Relaxed structures: P4/mmm SrNb4O6(001) on Fm-3m Al(100)

4 cells of SrNb4O6(001) on 9 of Al(100), with [010] along [011]; the film is strained by +1.4% and +1.4% in the plane and −0.6% along its normal. The learned potential PET-MAD placed the film on the substrate, for up to three pairs of terminations. DFT then relaxed up to 6 Å on each side of the interface, with the rest of the substrate held and the rest of the film rigid, and the same atoms of each slab alone.

The interface (54 Al, 32 Nb, 48 O and 8 Sr atoms), relaxed in r2SCAN+rVV10:
142
Lattice="8.4381 0 0 0 8.4381 0 0 0 40.32" pbc="T T F"
Al 1.404 1.403 6.774
Al 4.217 1.403 6.774
Al 7.029 1.403 6.774
Al 1.404 4.216 6.774
Al 4.217 4.216 6.774
Al 7.029 4.216 6.774
Al 1.404 7.028 6.774
Al 4.217 7.028 6.774
Al 7.029 7.028 6.774
Al 2.81 2.811 8.803
Al 5.623 2.811 8.803
Al 8.435 2.811 8.803
Al 2.81 5.624 8.803
Al 5.623 5.624 8.803
Al 8.435 5.624 8.803
Al 2.81 8.436 8.803
Al 5.623 8.436 8.803
Al 8.435 8.436 8.803
Al 1.406 1.406 10.817
Al 4.219 1.406 10.817
Al 7.031 1.406 10.817
Al 1.406 4.219 10.817
Al 4.219 4.219 10.817
Al 7.031 4.219 10.817
Al 1.406 7.032 10.817
Al 4.219 7.032 10.817
Al 7.031 7.032 10.817
Al 0 0 12.79
Al 2.811 -0.001 12.824
Al 5.627 0 12.825
Al 0 2.811 12.824
Al 2.812 2.812 12.829
Al 5.626 2.812 12.829
Al 0 5.627 12.824
Al 2.812 5.626 12.829
Al 5.626 5.625 12.829
Al 1.405 1.405 14.702
Al 7.032 1.405 14.702
Al 1.406 7.031 14.702
Al 7.032 7.031 14.702
Al 4.218 1.354 14.779
Al 1.354 4.218 14.778
Al 4.219 4.218 14.759
Al 7.083 4.218 14.778
Al 4.219 7.083 14.778
Al -0.001 8.437 16.501
Al 2.736 2.736 16.556
Al 5.701 2.736 16.555
Al 2.736 5.701 16.556
Al 5.701 5.701 16.555
Al 8.437 2.723 17.176
Al 8.437 5.712 17.177
Al 2.723 8.437 17.176
Al 5.713 8.437 17.176
O 6.179 -0.001 19.058
O 8.436 2.257 19.058
O -0.001 6.178 19.058
O 2.257 8.436 19.058
Nb 2.181 2.181 19.242
Nb 6.254 2.182 19.241
Nb 2.181 6.255 19.241
Nb 6.255 6.255 19.242
O 4.217 2.164 19.262
O 2.164 4.218 19.263
O 6.271 4.218 19.263
O 4.218 6.271 19.262
Nb 8.435 2.112 21.156
Nb 8.437 6.325 21.157
Nb 2.112 8.435 21.157
Nb 6.325 8.437 21.157
O 8.437 8.437 21.194
Nb 4.217 2.11 21.274
Nb 2.11 4.218 21.275
Nb 6.327 4.217 21.274
O 8.437 4.218 21.296
Nb 4.216 6.327 21.274
O 4.218 8.437 21.296
O 4.218 4.218 21.382
O 2.101 0 23.316
Nb 2.095 2.097 23.333
Nb 6.338 2.096 23.332
O 8.436 2.1 23.316
Nb 2.095 6.34 23.332
Nb 6.338 6.34 23.333
O 8.435 6.334 23.316
O 6.335 8.437 23.316
O 4.217 2.096 23.38
O 2.097 4.218 23.38
O 6.338 4.218 23.38
O 4.217 6.338 23.38
O 4.218 4.218 25.373
O 8.437 4.218 25.373
O 4.218 8.437 25.373
O 8.437 8.437 25.373
Nb 4.217 2.109 25.457
Nb 8.436 2.109 25.457
Nb 2.109 4.216 25.456
Nb 6.328 4.216 25.456
Nb 4.217 6.328 25.457
Nb 8.436 6.328 25.457
Nb 2.109 8.435 25.456
Nb 6.328 8.435 25.456
Nb 2.108 2.107 27.388
Nb 6.327 2.107 27.388
Nb 2.108 6.326 27.388
Nb 6.327 6.326 27.388
O -0.001 2.108 27.572
O 4.218 2.108 27.572
O 2.105 4.217 27.572
O 6.324 4.217 27.572
O -0.001 6.327 27.572
O 4.218 6.327 27.572
O 2.105 8.436 27.572
O 6.324 8.436 27.572
Sr 0.039 4.212 29.251
Sr 4.258 4.212 29.251
Sr 0.039 8.431 29.251
Sr 4.258 8.431 29.251
O 2.073 2.111 29.494
O 6.292 2.111 29.494
O 2.073 6.33 29.494
O 6.292 6.33 29.494
O 2.256 0.007 31.434
O 6.475 0.007 31.434
O 0.042 2.125 31.408
Nb 2.228 2.123 31.425
O 4.261 2.125 31.408
Nb 6.448 2.123 31.425
O 2.256 4.226 31.434
O 6.475 4.226 31.434
O 0.042 6.344 31.408
Nb 2.228 6.342 31.425
O 4.261 6.344 31.408
Nb 6.448 6.342 31.425
Sr 0.271 0.022 32.984
Sr 4.49 0.022 32.984
Sr 0.271 4.241 32.984
Sr 4.49 4.241 32.984
O 1.913 2.099 33.336
O 6.132 2.099 33.336
O 1.913 6.319 33.336
O 6.132 6.319 33.336

The strained slab of P4/mmm SrNb4O6(001) alone (32 Nb, 48 O and 8 Sr atoms), relaxed in r2SCAN+rVV10:
88
Lattice="8.4381 0 0 0 8.4381 0 0 0 28" pbc="T T F"
O 0.003 2.106 6.948
O 4.222 2.107 6.948
O 2.114 4.215 6.948
O 6.331 4.215 6.948
O 0.003 6.325 6.948
O 4.222 6.324 6.948
O 2.112 8.434 6.948
O 6.332 8.434 6.948
Nb 2.114 2.108 7.057
Nb 6.333 2.109 7.057
Nb 2.115 6.327 7.057
Nb 6.334 6.328 7.057
Nb 0.002 2.107 8.967
Nb 4.221 2.107 8.967
Nb 2.114 4.214 8.968
Nb 6.333 4.213 8.968
Nb 0.002 6.326 8.967
Nb 4.221 6.326 8.967
Nb 2.114 8.433 8.968
Nb 6.333 8.433 8.968
O 0.004 4.216 9.088
O 4.223 4.216 9.087
O 0.004 8.435 9.088
O 4.223 8.435 9.088
O 0.003 2.105 11.128
Nb 2.113 2.107 11.124
O 4.222 2.105 11.128
Nb 6.332 2.108 11.123
O 2.113 4.216 11.128
O 6.332 4.217 11.128
O 0.003 6.324 11.128
Nb 2.113 6.326 11.123
O 4.223 6.325 11.128
Nb 6.332 6.327 11.124
O 2.113 8.436 11.128
O 6.332 8.436 11.128
O 0.005 4.216 13.144
O 4.224 4.216 13.144
O 0.005 8.435 13.144
O 4.224 8.435 13.144
Nb 0.004 2.107 13.228
Nb 4.223 2.107 13.228
Nb 2.115 4.214 13.227
Nb 6.334 4.214 13.227
Nb 0.004 6.326 13.228
Nb 4.223 6.326 13.228
Nb 2.115 8.433 13.227
Nb 6.334 8.433 13.227
Nb 2.114 2.105 15.16
Nb 6.333 2.105 15.16
Nb 2.114 6.324 15.16
Nb 6.333 6.324 15.16
O 0.005 2.105 15.344
O 4.224 2.105 15.344
O 2.11 4.214 15.344
O 6.329 4.214 15.344
O 0.005 6.324 15.344
O 4.224 6.324 15.344
O 2.11 8.433 15.344
O 6.329 8.433 15.344
Sr 0.045 4.21 17.023
Sr 4.264 4.21 17.023
Sr 0.045 8.429 17.023
Sr 4.264 8.429 17.023
O 2.079 2.109 17.265
O 6.298 2.109 17.265
O 2.079 6.328 17.265
O 6.298 6.328 17.265
O 2.262 0.004 19.205
O 6.481 0.004 19.205
O 0.048 2.123 19.179
Nb 2.234 2.12 19.196
O 4.267 2.123 19.179
Nb 6.453 2.12 19.196
O 2.262 4.223 19.205
O 6.481 4.223 19.205
O 0.048 6.342 19.179
Nb 2.234 6.339 19.196
O 4.267 6.342 19.179
Nb 6.453 6.339 19.196
Sr 0.276 0.02 20.756
Sr 4.495 0.02 20.756
Sr 0.276 4.239 20.756
Sr 4.495 4.239 20.756
O 1.919 2.097 21.108
O 6.138 2.097 21.108
O 1.919 6.316 21.108
O 6.138 6.316 21.108

The interface (54 Al, 32 Nb, 48 O and 8 Sr atoms), relaxed in r2SCAN+rVV10:
142
Lattice="8.4381 0 0 0 8.4381 0 0 0 40.32" pbc="T T F"
Al 1.404 1.403 6.533
Al 4.217 1.403 6.533
Al 7.029 1.403 6.533
Al 1.404 4.216 6.533
Al 4.217 4.216 6.533
Al 7.029 4.216 6.533
Al 1.404 7.028 6.533
Al 4.217 7.028 6.533
Al 7.029 7.028 6.533
Al 2.81 2.811 8.563
Al 5.623 2.811 8.563
Al 8.435 2.811 8.563
Al 2.81 5.624 8.563
Al 5.623 5.624 8.563
Al 8.435 5.624 8.563
Al 2.81 8.436 8.563
Al 5.623 8.436 8.563
Al 8.435 8.436 8.563
Al 1.406 1.406 10.577
Al 4.219 1.406 10.577
Al 7.031 1.406 10.577
Al 1.406 4.219 10.577
Al 4.219 4.219 10.577
Al 7.031 4.219 10.577
Al 1.406 7.032 10.577
Al 4.219 7.032 10.577
Al 7.031 7.032 10.577
Al 2.824 0.014 12.613
Al 5.625 0.006 12.578
Al 8.431 0.014 12.616
Al 0.006 2.82 12.58
Al 2.814 2.819 12.578
Al 5.623 2.819 12.572
Al 2.822 5.622 12.617
Al 5.625 5.635 12.582
Al 8.432 5.623 12.62
Al 4.238 1.437 14.479
Al 7.011 1.446 14.47
Al 1.417 1.454 14.538
Al 1.414 4.194 14.546
Al 4.243 4.212 14.485
Al 7.008 4.207 14.481
Al 1.42 7.048 14.506
Al 6.992 7.044 14.533
Al 4.251 7.047 14.554
Al 0.004 0.028 16.374
Al 0 5.65 16.371
Al 2.81 5.653 16.425
Al 2.803 0.019 16.456
Al 5.632 0.226 16.498
Al 3.03 2.825 16.517
Al 8.245 2.828 16.513
Al 5.63 5.439 16.527
Al 5.664 2.838 17.619
O 5.575 2.784 19.436
Sr 7.815 0.596 19.639
O 1.491 3.358 19.608
Sr 7.962 4.951 19.631
O 5.794 7.533 19.633
Sr 3.807 0.73 19.684
Sr 3.553 4.852 19.666
O 0.96 7.017 19.652
O 3.525 7.06 21.248
O 1.52 0.831 21.277
O 5.742 5.038 21.272
Nb 1.505 2.856 21.41
O 7.779 2.858 21.385
Nb 1.511 7.08 21.43
Nb 5.74 7.062 21.445
O 3.589 2.893 21.457
Nb 5.723 2.872 21.468
O 5.681 0.868 21.635
O 1.486 5.08 21.678
O 7.72 7.123 21.734
O 5.674 3.119 23.345
O 1.392 2.9 23.361
O 5.396 7.134 23.363
O 1.5 7.366 23.37
Sr 3.568 0.763 23.498
Sr 7.855 0.78 23.459
Sr 7.843 4.994 23.464
Sr 3.565 5.053 23.51
O 1.424 0.864 25.271
O 5.643 0.864 25.271
O 3.531 2.975 25.271
O 7.75 2.975 25.271
O 1.424 5.083 25.271
O 5.643 5.083 25.271
O 3.531 7.194 25.271
O 7.75 7.194 25.271
Nb 1.422 2.974 25.454
Nb 5.641 2.974 25.454
Nb 1.422 7.193 25.454
Nb 5.641 7.193 25.454
Nb 1.423 0.864 27.387
Nb 5.642 0.864 27.387
Nb 3.532 2.975 27.386
Nb 7.751 2.975 27.386
Nb 1.423 5.083 27.387
Nb 5.642 5.083 27.387
Nb 3.532 7.194 27.386
Nb 7.751 7.194 27.386
O 3.532 0.865 27.471
O 7.751 0.865 27.471
O 3.532 5.084 27.471
O 7.751 5.084 27.471
O 1.419 0.865 29.506
O 5.638 0.865 29.506
Nb 1.423 2.975 29.506
O 3.533 2.971 29.505
Nb 5.642 2.975 29.506
O 7.752 2.971 29.505
O 1.419 5.085 29.506
O 5.638 5.085 29.506
Nb 1.423 7.194 29.506
O 3.533 7.19 29.505
Nb 5.642 7.194 29.506
O 7.752 7.19 29.505
O 3.533 0.865 31.535
O 7.752 0.865 31.535
O 3.533 5.083 31.535
O 7.752 5.083 31.535
Nb 1.425 0.852 31.695
Nb 5.644 0.852 31.695
Nb 3.526 2.974 31.695
Nb 7.745 2.974 31.695
Nb 1.425 5.071 31.695
Nb 5.644 5.071 31.695
Nb 3.526 7.193 31.695
Nb 7.745 7.193 31.695
Nb 1.427 2.982 33.594
Nb 5.646 2.982 33.594
Nb 1.427 7.2 33.594
Nb 5.646 7.2 33.594
O 1.42 0.865 33.721
O 5.639 0.865 33.721
O 3.528 2.974 33.719
O 7.747 2.974 33.719
O 1.42 5.084 33.721
O 5.639 5.084 33.721
O 3.528 7.194 33.719
O 7.747 7.194 33.719

The strained slab of P4/mmm SrNb4O6(001) alone (32 Nb, 48 O and 8 Sr atoms), relaxed in r2SCAN+rVV10:
88
Lattice="8.4381 0 0 0 8.4381 0 0 0 28" pbc="T T F"
O 1.838 2.993 6.902
O 5.245 2.993 6.902
O 1.026 7.212 6.902
O 6.057 7.213 6.902
Sr 7.761 0.642 7.238
Sr 3.541 1.123 7.238
Sr 3.542 4.861 7.238
Sr 7.761 5.343 7.238
O 7.76 2.992 8.537
O 3.542 7.211 8.537
O 1.432 0.883 8.778
O 5.651 0.883 8.779
Nb 1.392 2.992 8.793
Nb 5.691 2.992 8.793
O 1.432 5.102 8.778
O 5.651 5.102 8.777
Nb 1.471 7.211 8.793
Nb 5.611 7.211 8.793
O 3.541 2.992 9.053
O 7.761 7.211 9.053
O 1.29 2.993 10.71
O 5.792 2.993 10.71
O 1.573 7.211 10.71
O 5.51 7.211 10.71
Sr 3.539 0.899 11.001
Sr 7.758 0.865 11
Sr 3.539 5.084 11.001
Sr 7.758 5.118 11.001
O 1.433 0.882 12.645
O 5.652 0.882 12.645
O 3.54 2.994 12.645
O 7.759 2.994 12.645
O 1.433 5.102 12.645
O 5.652 5.102 12.645
O 3.54 7.213 12.645
O 7.759 7.213 12.645
Nb 1.431 2.993 12.828
Nb 5.65 2.993 12.828
Nb 1.431 7.212 12.828
Nb 5.65 7.212 12.828
Nb 1.431 0.883 14.761
O 3.541 0.884 14.845
Nb 5.651 0.883 14.761
O 7.76 0.884 14.845
Nb 3.541 2.994 14.76
Nb 7.76 2.994 14.76
Nb 1.431 5.102 14.761
O 3.541 5.103 14.845
Nb 5.651 5.102 14.761
O 7.76 5.103 14.845
Nb 3.541 7.213 14.76
Nb 7.76 7.213 14.76
O 1.428 0.884 16.88
O 5.647 0.884 16.88
Nb 1.432 2.993 16.88
O 3.542 2.99 16.88
Nb 5.651 2.993 16.88
O 7.761 2.99 16.88
O 1.428 5.103 16.88
O 5.647 5.103 16.88
Nb 1.432 7.212 16.88
O 3.542 7.209 16.88
Nb 5.651 7.212 16.88
O 7.761 7.209 16.88
O 3.542 0.883 18.91
O 7.761 0.883 18.91
O 3.542 5.102 18.91
O 7.761 5.102 18.91
Nb 1.434 0.871 19.069
Nb 5.653 0.871 19.069
Nb 3.534 2.993 19.07
Nb 7.754 2.993 19.07
Nb 1.434 5.09 19.069
Nb 5.653 5.09 19.069
Nb 3.534 7.212 19.07
Nb 7.754 7.212 19.07
Nb 1.435 3 20.969
Nb 5.654 3 20.969
Nb 1.435 7.219 20.969
Nb 5.654 7.219 20.969
O 1.429 0.884 21.096
O 5.648 0.884 21.096
O 3.536 2.993 21.094
O 7.755 2.993 21.094
O 1.429 5.103 21.096
O 5.648 5.103 21.096
O 3.536 7.212 21.094
O 7.755 7.212 21.094
